Relaxed point defects in Ag5Al25S38Se2 (C2)

Each is one defect in a periodic cell, named by the atoms that it adds and removes. Nearby atoms may have rearranged, and its site needn't be the most stable one. Unless it was free, the lattice is the bulk crystal's, which may come from another functional.

One interstitial H atom (Ag5Al25HS38Se2, charge +1), loosely relaxed in r2SCAN:
71
Lattice="0 10.151 0 11.3364 5.0755 0.0097 -0.0097 5.0755 -11.3594" pbc="T T T"
S 3.911 11.52 -10.999
Al 4.039 13.866 -10.99
S 9.7 13.976 -10.851
Al 9.459 16.467 -10.8
S 4.001 16.371 -10.674
Se 9.527 18.925 -10.732
Al 7.889 12.64 -10.25
S 0.454 11.115 -9.975
S 6.301 8.746 -9.754
Al 6.291 16.555 -9.698
S 6.087 14.017 -9.643
Al 0.603 8.729 -9.548
S 0.631 6.439 -9.422
Ag 4.487 10.189 -9.078
H 0.825 11.882 -8.962
S 8.41 16.608 -8.7
Al 8.302 8.806 -8.621
Al 2.79 6.396 -8.472
S 2.665 8.754 -8.433
S 8.502 11.322 -8.409
S 2.955 14.11 -8.381
S 5.08 6.282 -7.483
Al 10.801 11.481 -7.367
S 10.929 13.833 -7.422
Al 5.117 13.901 -7.307
S 10.715 9.041 -7.217
S 5.123 11.551 -7.212
Ag 9.058 15.23 -6.833
Al 1.546 13.669 -6.616
S 1.636 6.46 -6.398
Al 1.654 8.797 -6.326
S 7.47 8.973 -6.311
Al 7.249 11.509 -6.246
S 7.19 13.846 -6.217
S 1.78 11.43 -6.034
Al 5.676 7.613 -5.693
S 9.567 11.363 -5.213
Al 9.647 8.827 -5.059
S 3.845 8.957 -5.093
Al 4.056 11.46 -5.116
S 4.151 13.825 -5.15
S 9.701 16.624 -4.983
Ag 2.27 5.018 -4.595
S 6.186 11.545 -4.16
Al 6.263 13.882 -4.066
S 0.406 3.669 -3.951
S 0.682 8.953 -4.042
Al 0.491 11.451 -3.975
S 6.283 6.247 -3.893
Al 10.183 12.679 -3.426
Al 8.579 6.413 -2.931
S 8.655 8.757 -2.943
S 2.82 11.314 -2.936
Al 2.882 8.797 -2.808
S 8.388 14.04 -2.82
S 2.901 6.418 -2.743
Ag 6.814 10.152 -2.31
S 10.695 6.499 -1.935
S 5.215 3.866 -1.767
Al 10.692 8.821 -1.798
Al 5.034 6.37 -1.705
S 4.971 8.713 -1.741
S 10.786 11.28 -1.65
Al 3.421 2.488 -1.143
S 7.315 6.242 -0.716
Al 1.813 6.285 -0.68
S 1.597 3.815 -0.569
Se 1.805 8.745 -0.599
Al 7.349 3.726 -0.506
S 7.374 11.522 -0.424
Ag 0.003 0.235 -0.031

One interstitial H atom (Ag5Al25HS38Se2, charge -1), loosely relaxed in r2SCAN:
71
Lattice="0 10.151 0 11.3364 5.0755 0.0097 -0.0097 5.0755 -11.3594" pbc="T T T"
S 3.899 11.55 -10.932
Al 3.964 13.912 -10.821
S 9.712 13.995 -10.843
S 4.012 16.446 -10.672
Al 9.551 16.49 -10.749
Se 9.526 18.963 -10.746
Al 7.903 12.687 -10.225
S 0.495 11.151 -9.795
S 6.377 8.774 -9.688
Al 6.315 16.588 -9.681
S 6.137 14.06 -9.611
Al 0.586 8.794 -9.525
H 0.604 13.82 -9.462
S 0.62 6.48 -9.406
Ag 4.518 10.159 -9.062
S 8.429 16.633 -8.678
Al 8.439 8.842 -8.539
S 3.082 14.099 -8.483
Al 2.76 6.412 -8.429
S 2.67 8.758 -8.431
S 8.482 11.374 -8.384
Al 1.011 12.913 -8.227
S 5.074 6.305 -7.464
S 10.883 13.83 -7.406
Al 10.818 11.486 -7.338
Al 5.112 13.917 -7.259
S 10.525 9.024 -7.195
S 5.116 11.565 -7.202
Ag 9.028 15.238 -6.82
S 1.623 6.506 -6.373
Al 1.621 8.868 -6.335
S 7.407 8.999 -6.258
S 1.694 11.377 -6.177
Al 7.224 11.514 -6.204
S 7.173 13.858 -6.17
Al 5.625 7.647 -5.659
S 9.536 11.385 -5.182
Al 3.978 11.528 -5.152
S 3.818 8.982 -5.052
S 4.104 13.868 -5.136
Al 9.617 8.844 -5.004
S 9.627 16.645 -4.963
Ag 2.247 5.111 -4.518
S 6.121 11.56 -4.138
Al 6.172 13.894 -4.051
S 0.642 8.984 -4.019
Al 0.452 11.523 -4.049
S 0.373 3.716 -3.949
S 6.232 6.281 -3.853
Al 10.17 12.714 -3.397
S 2.775 11.354 -2.965
Al 8.537 6.436 -2.897
S 8.609 8.784 -2.901
Al 2.87 8.821 -2.765
S 8.35 14.058 -2.805
S 2.877 6.465 -2.641
Ag 6.762 10.196 -2.271
S 10.673 6.514 -1.965
Al 10.703 8.837 -1.836
S 5.2 3.897 -1.728
Al 4.995 6.436 -1.643
S 4.933 8.774 -1.624
S 10.779 11.308 -1.618
Al 3.396 2.526 -1.146
S 7.3 6.27 -0.682
S 1.585 3.843 -0.553
Al 1.769 6.334 -0.562
Se 1.785 8.806 -0.585
Al 7.352 3.737 -0.472
S 7.42 11.54 -0.39
Ag 11.319 5.398 -0.027

One interstitial H atom (Ag5Al25HS38Se2, atomic moments summing to 0.5 μB), loosely relaxed in r2SCAN:
71
Lattice="0 10.151 0 11.3364 5.0755 0.0097 -0.0097 5.0755 -11.3594" pbc="T T T"
S 3.902 11.516 -10.982
Al 3.999 13.871 -10.9
S 9.708 13.973 -10.869
Al 9.46 16.464 -10.816
Se 9.536 18.92 -10.761
S 4.011 16.404 -10.679
Al 7.899 12.653 -10.24
S 0.451 11.109 -9.98
S 6.36 8.752 -9.724
Al 6.305 16.565 -9.69
Al 0.611 8.725 -9.551
S 6.114 14.026 -9.632
S 0.639 6.436 -9.422
Ag 4.523 10.169 -9.091
H 0.807 11.872 -8.959
S 8.43 16.603 -8.711
Al 8.399 8.811 -8.59
Al 2.801 6.406 -8.47
S 2.679 8.758 -8.456
S 3.01 14.112 -8.481
S 8.506 11.343 -8.412
S 5.094 6.289 -7.478
Al 10.808 11.483 -7.363
S 10.924 13.834 -7.436
S 10.64 9.04 -7.261
Al 5.123 13.903 -7.308
S 5.123 11.548 -7.218
Ag 9.053 15.221 -6.847
Al 1.547 13.649 -6.681
S 1.642 6.49 -6.402
Al 1.658 8.834 -6.34
S 7.46 8.973 -6.293
Al 7.246 11.498 -6.246
S 7.197 13.836 -6.218
S 1.774 11.352 -6.05
Al 5.677 7.623 -5.672
S 9.56 11.365 -5.211
Al 9.641 8.825 -5.06
S 3.857 8.953 -5.077
Al 4.044 11.461 -5.123
S 4.157 13.825 -5.149
S 9.686 16.619 -4.99
Ag 2.259 5.035 -4.58
S 6.177 11.532 -4.161
Al 6.254 13.87 -4.074
S 0.663 8.945 -4.023
Al 0.484 11.451 -3.99
S 0.383 3.67 -3.935
S 6.273 6.241 -3.879
Al 10.184 12.68 -3.421
Al 8.564 6.407 -2.936
S 8.631 8.749 -2.945
S 2.814 11.316 -2.931
Al 2.885 8.798 -2.793
S 8.376 14.036 -2.827
S 2.91 6.43 -2.727
Ag 6.789 10.139 -2.306
S 10.68 6.479 -1.945
S 5.214 3.873 -1.754
Al 10.678 8.802 -1.819
Al 5.028 6.388 -1.683
S 4.952 8.727 -1.679
S 10.78 11.27 -1.648
Al 3.421 2.5 -1.142
S 7.313 6.244 -0.704
Al 1.815 6.292 -0.681
S 1.587 3.817 -0.572
Se 1.796 8.749 -0.594
Al 7.349 3.729 -0.498
S 7.37 11.522 -0.429
Ag 0.004 0.251 -0.03
